Relaxed point defects in La3Co (Pnma)

Each is one defect in a periodic cell, named by the atoms that it adds and removes. Nearby atoms may have rearranged, and its site needn't be the most stable one. Unless it was free, the lattice is the bulk crystal's, which may come from another functional.

One interstitial N atom (Co12La36N, net moment 3.5 μB), relaxed in r2SCAN with the lattice free:
49
Lattice="7.0435 0.0535 6.8554 0.04 9.9795 0.0382 0.1664 20.035 20.5438" pbc="T T T"
La 0.52 2.475 0.833
Co 0.824 7.583 3.001
La 3.066 7.389 4.264
La 1.23 4.32 4.514
La 1.074 10.634 4.658
La 4.642 4.358 5.603
La 4.608 10.646 5.703
Co 2.683 12.465 6.576
Co 4.487 7.509 7.158
La 0.671 12.528 7.736
La 2.538 5.696 7.97
La 2.569 9.338 8.042
La 6.027 5.693 9.103
La 6.061 9.312 9.171
La 4.148 12.498 9.461
Co 1.024 17.466 9.974
Co 6.169 12.503 10.56
La 3.045 17.469 11.179
La 1.083 10.667 11.442
La 1.135 14.324 11.472
La 4.629 10.706 12.535
La 4.639 14.342 12.565
La 6.542 7.56 12.808
Co 2.681 12.477 13.379
Co 4.565 17.58 14.048
La 0.704 22.497 14.619
La 2.607 15.714 14.862
La 2.617 19.351 14.892
La 6.111 15.732 15.955
La 6.163 19.39 15.985
La 4.201 12.587 16.247
Co 1.077 17.553 16.867
Co 6.222 12.59 17.453
La 3.098 17.559 17.966
La 1.185 20.745 18.256
La 1.219 24.363 18.324
La 4.677 20.719 19.384
La 4.708 24.361 19.457
La 6.575 17.528 19.69
Co 2.759 22.547 20.269
Co 4.563 17.592 20.85
La 2.638 19.411 21.723
La 2.604 25.699 21.824
La 6.172 19.422 22.769
La 6.016 25.737 22.912
La 4.18 22.667 23.162
N 3.706 25.046 23.985
Co 6.422 22.473 24.426
La 6.726 27.582 26.593

One interstitial F atom (Co16FLa48, net moment 7.7 μB), relaxed in r2SCAN with the lattice free:
65
Lattice="0.0215 0.0079 13.5837 7.0215 10.0357 -6.7726 -7.0349 10.0525 6.7844" pbc="T T T"
La 5.982 9.328 -4.543
La 2.94 7.515 -2.54
La 4.537 10.717 -1.157
Co 2.577 12.544 -0.311
Co 4.422 7.488 0.369
La 0.533 2.492 0.871
La 0.568 12.536 0.901
La 2.427 5.725 1.127
La 2.502 9.364 1.185
La 2.488 15.738 1.177
La -1.02 5.701 2.231
La -1.026 9.367 2.235
La 6.018 9.355 2.264
La -1.028 15.741 2.258
La 4.077 12.543 2.532
Co 0.951 7.554 3.098
Co 0.924 17.57 3.083
F 3.52 5.018 3.401
Co -0.954 2.475 3.701
Co -0.927 12.56 3.745
La 2.967 7.531 4.258
La -4.066 7.551 4.264
La 1.043 4.323 4.508
La 1.014 10.751 4.578
La 1.02 14.392 4.59
La -2.509 4.333 5.606
La -2.495 10.74 5.638
La 4.543 10.739 5.642
La -2.505 14.41 5.661
La -0.545 7.516 5.895
La -0.574 17.571 5.941
Co -4.448 12.593 6.496
Co 2.582 12.58 6.494
Co -2.577 7.508 7.093
Co 4.454 7.495 7.09
La 0.579 2.518 7.646
La 0.55 12.572 7.692
La 2.511 5.678 7.926
La -4.538 9.349 7.945
La 2.5 9.348 7.949
La 2.515 15.755 7.981
La -1.014 5.696 8.997
La -1.009 9.337 9.009
La -1.038 15.765 9.079
La 4.072 12.537 9.323
La -2.961 12.557 9.329
Co 0.932 7.529 9.841
Co 0.96 17.614 9.886
Co -0.918 2.519 10.504
Co -0.946 12.534 10.489
La -4.072 7.545 11.055
La 1.033 4.347 11.329
La -6.013 10.733 11.323
La 1.031 10.722 11.352
La 1.025 14.387 11.355
La -2.483 4.35 12.41
La -2.496 10.725 12.402
La -2.422 14.364 12.46
La -0.562 7.552 12.686
La -0.527 17.596 12.716
Co -4.417 12.6 13.218
Co -2.571 7.544 13.898
La -4.532 9.371 14.744
La -2.935 12.573 16.127
La -5.977 10.76 18.13

One interstitial C atom (CCo16La48, net moment 6 μB), relaxed in r2SCAN with the lattice free:
65
Lattice="0.0461 -0.0155 13.6087 7.0455 10.0543 -6.7897 -6.9852 9.9964 6.7659" pbc="T T T"
La 6.024 9.358 -4.579
La 2.971 7.537 -2.594
La 4.563 10.691 -1.208
Co 2.673 12.553 -0.287
Co 4.475 7.574 0.263
La 0.529 2.495 0.819
La 0.63 12.548 0.833
La 2.543 9.392 1.126
La 2.571 15.722 1.134
La 2.414 5.733 1.191
La -1.044 5.725 2.213
La -0.964 9.323 2.221
La 6.074 9.399 2.206
La -0.951 15.709 2.205
La 4.143 12.549 2.514
Co 0.74 7.669 2.84
Co 1.008 17.592 3.051
Co -0.911 2.396 3.597
Co -0.86 12.52 3.724
La 3.097 7.422 4.221
La -4.065 7.498 4.277
La 1.244 4.329 4.495
La 1.102 10.713 4.582
La 1.08 14.34 4.557
La -2.388 4.261 5.577
La -2.442 10.717 5.623
La 4.601 10.689 5.601
La -2.436 14.348 5.624
La -0.511 7.502 5.854
La -0.503 17.514 5.898
Co -4.406 12.548 6.396
Co 2.64 12.543 6.469
Co -2.519 7.484 7.079
Co 4.528 7.48 7.152
La 0.624 2.513 7.65
La 0.633 12.526 7.694
La 2.557 5.679 7.924
La -4.479 9.339 7.947
La 2.564 9.31 7.925
La 2.51 15.766 7.971
La -0.958 5.687 8.991
La -0.98 9.315 8.965
La -1.122 15.698 9.053
La 4.186 12.529 9.27
La -2.975 12.605 9.327
Co 0.981 7.507 9.824
Co 1.033 17.632 9.951
C -3.432 15.012 10.157
Co -0.886 2.436 10.497
Co -0.619 12.359 10.708
La -4.021 7.478 11.033
La 1.073 4.319 11.343
La -5.952 10.629 11.342
La 1.085 10.705 11.327
La 1.165 14.303 11.335
La -2.449 4.305 12.414
La -2.422 10.635 12.422
La -2.292 14.295 12.357
La -0.508 7.48 12.715
La -0.408 17.533 12.729
Co -4.354 12.454 13.284
Co -2.552 7.474 13.835
La -4.442 9.336 14.756
La -2.849 12.491 16.142
La -5.902 10.669 18.126

One interstitial B atom (BCo16La48, net moment 6.4 μB), relaxed in r2SCAN with the lattice free:
65
Lattice="0.0022 0 -13.5872 -7.0743 -10.0639 -6.7923 -7.0742 10.0639 -6.7923" pbc="T T T"
La -11.152 -2.531 -22.937
La -13.107 0.629 -22.61
La -9.571 -5.683 -21.535
La -9.571 0.621 -21.535
La -9.572 4.25 -21.537
Co -11.548 2.445 -20.705
Co -9.699 -2.531 -20.159
La -6.493 -7.53 -19.504
La -6.493 2.468 -19.504
La -11.619 -0.711 -19.165
La -8.092 5.7 -18.209
La -8.145 -4.33 -18.11
La -8.145 -0.733 -18.11
La -10.031 2.528 -17.878
Co -6.449 -2.531 -17.556
Co -6.101 7.533 -17.311
Co -8.01 -7.671 -16.647
Co -8.01 2.609 -16.647
La -4.081 -2.531 -16.059
La -11.179 -2.531 -16.032
La -6.063 -5.829 -15.764
La -13.113 0.726 -15.819
La -6.063 0.766 -15.764
La -6.032 4.372 -15.818
La -9.577 4.396 -14.765
La -9.578 -5.818 -14.748
La -9.578 0.755 -14.748
La -2.498 0.752 -14.745
La -7.669 -2.531 -14.524
La -7.57 7.533 -14.488
Co -11.546 2.548 -13.892
Co -4.474 2.556 -13.913
Co -9.678 -2.531 -13.272
Co -2.564 -2.531 -13.28
La -6.496 -7.615 -12.681
La -6.496 2.553 -12.681
La -4.558 -4.361 -12.484
La -4.558 -0.701 -12.484
La -11.643 -0.701 -12.449
La -4.544 5.712 -12.373
La -8.108 -4.362 -11.406
La -8.108 -0.7 -11.406
La -1.018 -0.699 -11.417
La -8.033 5.661 -11.293
La -10.025 2.445 -11.063
La -2.957 2.473 -11.086
Co -6.117 -2.531 -10.543
Co -6.058 7.533 -10.463
Co -8.008 -7.462 -9.873
Co -8.008 2.4 -9.873
La -4.102 -2.531 -9.43
La -6.033 -5.692 -9.039
La -6.033 0.629 -9.039
La -6.039 4.276 -9.027
La -2.502 0.606 -7.973
La -7.65 7.533 -7.747
La -7.636 -2.531 -7.638
Co -4.471 2.454 -7.1
Co -2.542 -2.531 -6.732
La -4.569 5.703 -5.657
La -4.655 -4.37 -5.576
La -4.655 -0.693 -5.576
B -2.824 -2.531 -4.849
La -0.959 -0.66 -4.501
La -2.951 2.556 -4.27

One interstitial He atom (Co16HeLa48, net moment 7 μB), relaxed in r2SCAN with the lattice free:
65
Lattice="-0.0169 0.0395 -13.6003 -7.045 -10.0215 -6.7797 -7.0478 10.0353 6.7622" pbc="T T T"
Co -7.98 -7.507 -16.67
La -6.038 -5.683 -15.85
La -9.554 -5.661 -14.779
La -7.615 -2.472 -14.482
Co -9.645 -2.494 -13.294
Co -2.596 -2.5 -13.249
La -6.501 -7.48 -12.732
La -4.528 -0.679 -12.456
La -11.594 -0.648 -12.459
La -4.557 -4.327 -12.421
La -8.089 -4.292 -11.37
La -1.025 -0.666 -11.361
La -8.088 -0.626 -11.394
La -2.947 2.525 -11.106
La -10.073 2.463 -11.013
Co -6.13 -2.476 -10.528
Co -7.989 -7.536 -9.892
Co -8.027 2.462 -9.849
La -11.143 -2.475 -9.339
La -4.114 -2.466 -9.336
La -6.052 -5.661 -9.054
La -6.034 0.713 -9.057
La -6.049 4.363 -9.087
La -13.095 0.683 -9.032
La -9.537 -5.684 -7.972
La -2.527 0.709 -7.974
La -9.549 4.345 -8.017
La -9.56 0.672 -7.936
La -7.619 -2.489 -7.68
La -7.604 7.543 -7.688
Co -11.525 2.535 -7.169
Co -4.478 2.566 -7.138
Co -2.596 -2.56 -6.452
Co -9.638 -2.5 -6.478
La -6.501 2.54 -5.951
La -6.466 -7.495 -5.911
La -4.562 5.709 -5.659
La -4.628 -4.255 -5.639
La -11.594 -0.649 -5.641
La -4.537 -0.635 -5.639
La -8.074 -4.304 -4.553
La -8.071 -0.653 -4.566
La -1.023 -0.614 -4.579
La -8.081 5.714 -4.599
La -10.028 2.506 -4.301
La -2.974 2.524 -4.288
Co -6.112 7.543 -3.756
Co -6.117 -2.44 -3.721
Co -8.007 2.55 -3.078
La -11.11 -2.453 -2.508
La -4.084 -2.489 -2.519
La -6.032 4.346 -2.26
La -13.054 0.714 -2.241
La -6.017 0.693 -2.226
La -9.612 4.411 -1.286
La -9.545 0.732 -1.168
La -2.482 0.664 -1.176
La -7.624 7.533 -0.907
Co -11.501 2.57 -0.361
Co -4.406 2.521 -0.337
La -6.372 2.483 0.902
He -8.695 3.786 0.941
La -4.555 5.734 1.166
La -8.069 5.843 2.293
Co -6.096 7.628 3.092
